Relaxed surfaces of CZr2Mg6 (R-3m)

Miller indices refer to the conventional cell with roughly a = 3.3 Å, c = 61.2 Å. A slab's termination, or an adsorbate's site, needn't be the most stable one. Unless it was free, the lattice is the bulk crystal's, which may come from another functional.

A (0001) slab (1 C, 6 Mg and 2 Zr atoms), relaxed in r2SCAN:
9
Lattice="3.2916 0 0 -1.6458 2.8506 0 0 0 32.9907" pbc="T T F"
Mg 0 0 7.433
Mg 0 1.9 9.977
Mg 0 0 12.557
Zr 1.646 0.95 15.235
C 0 1.9 16.495
Zr 0 0 17.755
Mg 1.646 0.95 20.434
Mg 0 1.9 23.014
Mg 1.646 0.95 25.557

A (0001) slab (1 C, 6 Mg and 2 Zr atoms), relaxed in RPBE:
9
Lattice="3.3256 0 0 -1.6628 2.8801 0 0 0 33.1963" pbc="T T F"
Mg 0 0 7.411
Mg 0 1.92 10.012
Mg 0 0 12.636
Zr 1.663 0.96 15.34
C 0 1.92 16.598
Zr 0 0 17.856
Mg 1.663 0.96 20.56
Mg 0 1.92 23.184
Mg 1.663 0.96 25.785

A (0001) slab with H added as an adsorbate (4 C, 1 H, 24 Mg and 8 Zr atoms), relaxed in RPBE with the first 20 atoms held:
37
Lattice="6.6513 0 0 -3.3256 5.7602 0 0 0 33.1963" pbc="T T F"
Mg 0 0 6.161
Mg 3.326 0 6.161
Mg -1.663 2.88 6.161
Mg 1.663 2.88 6.161
Mg 0 1.92 8.762
Mg 3.326 1.92 8.762
Mg -1.663 4.8 8.762
Mg 1.663 4.8 8.762
Mg 0 0 11.386
Mg 3.326 0 11.386
Mg -1.663 2.88 11.386
Mg 1.663 2.88 11.386
Zr 1.663 0.96 14.09
Zr 4.988 0.96 14.09
Zr 0 3.84 14.09
Zr 3.326 3.84 14.09
C 0 1.92 15.348
C 3.326 1.92 15.348
C -1.663 4.8 15.348
C 1.663 4.8 15.348
Zr 0 0 16.608
Zr 3.326 0 16.608
Zr -1.663 2.88 16.608
Zr 1.663 2.88 16.595
Mg 1.663 0.965 19.293
Mg 4.988 0.96 19.322
Mg 0.004 3.838 19.293
Mg 3.321 3.838 19.293
Mg 0.022 1.933 21.897
Mg 3.304 1.933 21.897
Mg -1.663 4.8 21.911
Mg 1.663 4.775 21.897
Mg 4.988 0.96 24.425
Mg 1.663 0.984 24.518
Mg 0.02 3.828 24.518
Mg 3.305 3.828 24.518
H 1.663 2.88 25.309

A (0001) slab with H added as an adsorbate (4 C, 1 H, 24 Mg and 8 Zr atoms), relaxed in RPBE with the first 20 atoms held:
37
Lattice="6.6513 0 0 -3.3256 5.7602 0 0 0 33.1963" pbc="T T F"
Mg 0 0 6.161
Mg 3.326 0 6.161
Mg -1.663 2.88 6.161
Mg 1.663 2.88 6.161
Mg 0 1.92 8.762
Mg 3.326 1.92 8.762
Mg -1.663 4.8 8.762
Mg 1.663 4.8 8.762
Mg 0 0 11.386
Mg 3.326 0 11.386
Mg -1.663 2.88 11.386
Mg 1.663 2.88 11.386
Zr 1.663 0.96 14.09
Zr 4.988 0.96 14.09
Zr 0 3.84 14.09
Zr 3.326 3.84 14.09
C 0 1.92 15.348
C 3.326 1.92 15.348
C -1.663 4.8 15.348
C 1.663 4.8 15.348
Zr 3.326 0 16.602
Zr 1.665 2.881 16.604
Zr 4.986 2.881 16.604
Zr 3.326 5.758 16.604
Mg 1.661 0.961 19.294
Mg 4.99 0.961 19.294
Mg 0 3.839 19.294
Mg 3.326 3.84 19.318
Mg 0 1.92 21.858
Mg 3.326 1.927 21.923
Mg -1.669 4.797 21.923
Mg 1.669 4.797 21.923
Mg 1.667 0.958 24.52
Mg 4.984 0.958 24.52
Mg 0 3.845 24.52
Mg 3.326 3.84 24.469
H 0 1.92 25.245

A (0001) slab with N added as an adsorbate (4 C, 24 Mg, 1 N and 8 Zr atoms), relaxed in RPBE with the first 20 atoms held:
37
Lattice="6.6513 0 0 -3.3256 5.7602 0 0 0 33.1963" pbc="T T F"
Mg 0 0 6.161
Mg 3.326 0 6.161
Mg -1.663 2.88 6.161
Mg 1.663 2.88 6.161
Mg 0 1.92 8.762
Mg 3.326 1.92 8.762
Mg -1.663 4.8 8.762
Mg 1.663 4.8 8.762
Mg 0 0 11.386
Mg 3.326 0 11.386
Mg -1.663 2.88 11.386
Mg 1.663 2.88 11.386
Zr 1.663 0.96 14.09
Zr 4.988 0.96 14.09
Zr 0 3.84 14.09
Zr 3.326 3.84 14.09
C 0 1.92 15.348
C 3.326 1.92 15.348
C -1.663 4.8 15.348
C 1.663 4.8 15.348
Zr 0 0 16.601
Zr 3.325 0 16.601
Zr -1.663 2.881 16.601
Zr 1.663 2.88 16.617
Mg 4.988 0.96 19.249
Mg 1.663 0.95 19.318
Mg -0.009 3.845 19.318
Mg 3.334 3.845 19.318
Mg 0.007 1.924 21.826
Mg 3.319 1.924 21.826
Mg 1.663 4.792 21.826
Mg -1.663 4.8 22.124
N -1.663 4.8 24.207
Mg 4.988 0.96 24.373
Mg 1.663 1.025 24.552
Mg 0.056 3.808 24.552
Mg 3.27 3.808 24.552
